Relaxed surfaces of Ta5Hf2TiAu2 (Pmma)

Miller indices refer to the conventional cell with roughly a = 4.7 Å, b = 4.7 Å, c = 32.7 Å. A slab's termination, or an adsorbate's site, needn't be the most stable one. Unless it was free, the lattice is the bulk crystal's, which may come from another functional.

A (001) slab (8 Au, 8 Hf, 20 Ta and 4 Ti atoms), relaxed in PBEsol:
40
Lattice="4.6954 0 0 0 4.6971 0 0 0 45.9546" pbc="T T F"
Au 0 1.174 7.495
Au 2.348 3.523 7.495
Hf 2.348 1.174 8.95
Ti 0 3.523 9.044
Ta 0 1.174 10.677
Ta 2.348 3.523 10.677
Ta 2.348 1.174 12.253
Ta 0 3.523 12.255
Ta 0 1.174 13.839
Ta 2.348 3.523 13.839
Hf 2.348 1.174 15.598
Hf 0 3.523 15.555
Au 0 1.174 17.295
Au 2.348 3.523 17.295
Hf 0 3.523 18.916
Ti 2.348 1.174 19.025
Ta 0 1.174 20.576
Ta 2.348 3.523 20.58
Ta 2.348 1.174 22.148
Ta 0 3.523 22.148
Ta 0 1.174 23.807
Ta 2.348 3.523 23.806
Ta 2.348 1.174 25.374
Ta 0 3.523 25.378
Ti 2.348 3.523 26.93
Hf 0 1.174 27.038
Au 2.348 1.174 28.66
Au 0 3.523 28.659
Hf 0 1.174 30.399
Hf 2.348 3.523 30.357
Ta 2.348 1.174 32.115
Ta 0 3.523 32.115
Ta 0 1.174 33.699
Ta 2.348 3.523 33.702
Ta 2.348 1.174 35.278
Ta 0 3.523 35.278
Ti 0 1.174 36.911
Hf 2.348 3.523 37.004
Au 2.348 1.174 38.46
Au 0 3.523 38.46
